Relaxed surfaces of BaMgSi (P4/nmm)

Miller indices refer to the conventional cell with roughly a = 4.6 Å, c = 7.8 Å. A slab's termination, or an adsorbate's site, needn't be the most stable one. Unless it was free, the lattice is the bulk crystal's, which may come from another functional.

A (001) slab (4 Ba, 4 Mg and 4 Si atoms), relaxed in RPBE:
12
Lattice="4.695 0 0 0 4.695 0 0 0 29.186" pbc="T T F"
Ba 1.174 1.174 7.901
Si 3.521 3.521 8.965
Mg 3.521 1.174 10.584
Mg 1.174 3.521 10.584
Si 1.174 1.174 12.207
Ba 3.521 3.521 13.264
Ba 1.174 1.174 15.922
Si 3.521 3.521 16.979
Mg 3.521 1.174 18.603
Mg 1.174 3.521 18.603
Si 1.174 1.174 20.221
Ba 3.521 3.521 21.285

A (001) slab with H added as an adsorbate (8 Ba, 1 H, 8 Mg and 8 Si atoms), relaxed in RPBE with the first 12 atoms held:
25
Lattice="4.695 4.695 0 -4.695 4.695 0 0 0 29.186" pbc="T T F"
Ba 1.174 1.174 6.651
Ba 1.174 5.869 6.651
Si -1.174 3.521 7.715
Si 3.521 3.521 7.715
Mg -1.174 1.174 9.334
Mg -3.521 3.521 9.334
Mg 1.174 3.521 9.334
Mg -1.174 5.869 9.334
Si 1.174 1.174 10.957
Si 1.174 5.869 10.957
Ba -1.174 3.521 12.014
Ba 3.521 3.521 12.014
Ba -3.522 5.857 14.737
Ba 1.172 5.88 14.737
Si -1.174 3.521 15.716
Si 3.519 3.521 15.716
Mg 1.172 3.521 17.376
Mg -1.175 5.869 17.422
Mg 3.52 5.869 17.422
Mg 1.172 8.216 17.455
Si -3.522 5.863 18.932
Si 1.173 5.874 18.932
Ba -0.906 3.521 20.357
Ba 3.251 3.521 20.357
H 1.172 3.521 21.865

A (001) slab with H added as an adsorbate (8 Ba, 1 H, 8 Mg and 8 Si atoms), relaxed in RPBE with the first 12 atoms held:
25
Lattice="4.695 4.695 0 -4.695 4.695 0 0 0 29.186" pbc="T T F"
Ba 1.174 1.174 6.651
Ba 1.174 5.869 6.651
Si -1.174 3.521 7.715
Si 3.521 3.521 7.715
Mg -1.174 1.174 9.334
Mg -3.521 3.521 9.334
Mg 1.174 3.521 9.334
Mg -1.174 5.869 9.334
Si 1.174 1.174 10.957
Si 1.174 5.869 10.957
Ba -1.174 3.521 12.014
Ba 3.521 3.521 12.014
Ba 1.17 1.178 14.616
Ba 1.172 5.871 14.6
Si -1.183 3.53 15.785
Si 3.519 3.523 15.785
Mg 1.17 3.586 17.337
Mg -1.111 5.873 17.346
Mg 3.457 5.872 17.337
Mg 1.17 8.153 17.346
Si 1.168 1.18 18.854
Si 1.177 5.865 19.017
Ba -1.167 3.514 20.043
Ba 3.521 3.521 20.042
H 1.102 1.246 20.437

A (001) slab (8 Ba, 8 Mg and 8 Si atoms), relaxed in RPBE with the first 12 atoms held:
24
Lattice="4.695 4.695 0 -4.695 4.695 0 0 0 29.186" pbc="T T F"
Ba 1.174 1.174 6.651
Ba 1.174 5.869 6.651
Si -1.174 3.521 7.715
Si 3.521 3.521 7.715
Mg -1.174 1.174 9.334
Mg -3.521 3.521 9.334
Mg 1.174 3.521 9.334
Mg -1.174 5.869 9.334
Si 1.174 1.174 10.957
Si 1.174 5.869 10.957
Ba -1.174 3.521 12.014
Ba 3.521 3.521 12.014
Ba 1.174 1.175 14.704
Ba 1.174 5.867 14.704
Si -1.174 3.521 15.755
Si 3.522 3.521 15.755
Mg -1.174 1.174 17.382
Mg -3.521 3.521 17.382
Mg 1.174 3.521 17.382
Mg -1.174 5.869 17.382
Si 1.174 1.173 19.001
Si 1.174 5.869 19.001
Ba -1.176 3.521 20.065
Ba -1.172 8.216 20.065

A (001) slab with CO added as an adsorbate (8 Ba, 1 C, 8 Mg, 1 O and 8 Si atoms), relaxed in RPBE with the first 12 atoms held:
26
Lattice="4.695 4.695 0 -4.695 4.695 0 0 0 29.186" pbc="T T F"
Ba 1.174 1.174 6.651
Ba 1.174 5.869 6.651
Si -1.174 3.521 7.715
Si 3.521 3.521 7.715
Mg -1.174 1.174 9.334
Mg -3.521 3.521 9.334
Mg 1.174 3.521 9.334
Mg -1.174 5.869 9.334
Si 1.174 1.174 10.957
Si 1.174 5.869 10.957
Ba -1.174 3.521 12.014
Ba 3.521 3.521 12.014
Ba 1.177 1.177 14.714
Ba 1.174 5.869 14.667
Si 3.523 3.523 15.678
Si -1.168 3.527 15.799
Mg 1.221 3.562 17.382
Mg 3.474 5.835 17.37
Mg -1.133 5.916 17.382
Mg 1.14 8.168 17.37
Si 1.146 1.146 18.841
Si 1.166 5.861 19.034
Ba -1.156 3.539 20.165
Ba 3.628 3.628 20.331
C 1.007 1.007 20.941
O 1.742 1.742 21.645

A (001) slab with CO added as an adsorbate (8 Ba, 1 C, 8 Mg, 1 O and 8 Si atoms), relaxed in RPBE with the first 12 atoms held:
26
Lattice="4.695 4.695 0 -4.695 4.695 0 0 0 29.186" pbc="T T F"
Ba 1.174 1.174 6.651
Ba 1.174 5.869 6.651
Si -1.174 3.521 7.715
Si 3.521 3.521 7.715
Mg -1.174 1.174 9.334
Mg -3.521 3.521 9.334
Mg 1.174 3.521 9.334
Mg -1.174 5.869 9.334
Si 1.174 1.174 10.957
Si 1.174 5.869 10.957
Ba -1.174 3.521 12.014
Ba 3.521 3.521 12.014
Ba 1.175 1.179 14.681
Ba 1.169 5.871 14.728
Si 3.518 3.526 15.697
Si -1.179 3.528 15.813
Mg -1.119 1.145 17.377
Mg 1.207 3.479 17.402
Mg -1.217 5.916 17.397
Mg 1.131 8.252 17.393
Si 1.204 5.834 18.87
Si -3.506 5.867 19.043
Ba -1.248 3.508 20.189
Ba 3.47 3.657 20.35
C 1.531 5.838 20.937
O 1.076 6.804 21.614

A (001) slab with CO added as an adsorbate (8 Ba, 1 C, 8 Mg, 1 O and 8 Si atoms), relaxed in RPBE with the first 12 atoms held:
26
Lattice="4.695 4.695 0 -4.695 4.695 0 0 0 29.186" pbc="T T F"
Ba 1.174 1.174 6.651
Ba 1.174 5.869 6.651
Si -1.174 3.521 7.715
Si 3.521 3.521 7.715
Mg -1.174 1.174 9.334
Mg -3.521 3.521 9.334
Mg 1.174 3.521 9.334
Mg -1.174 5.869 9.334
Si 1.174 1.174 10.957
Si 1.174 5.869 10.957
Ba -1.174 3.521 12.014
Ba 3.521 3.521 12.014
Ba 1.174 5.869 14.539
Ba 1.174 1.174 14.614
Si -1.174 3.521 15.799
Si 3.521 3.521 15.799
Mg 1.174 3.626 17.339
Mg -1.069 5.869 17.339
Mg 3.417 5.869 17.339
Mg 1.174 8.112 17.339
Si 1.174 1.174 18.963
Si 1.174 5.869 19.057
Ba -1.174 3.521 20.164
Ba 3.521 3.521 20.164
C 1.174 1.174 20.739
O 1.174 1.174 21.983
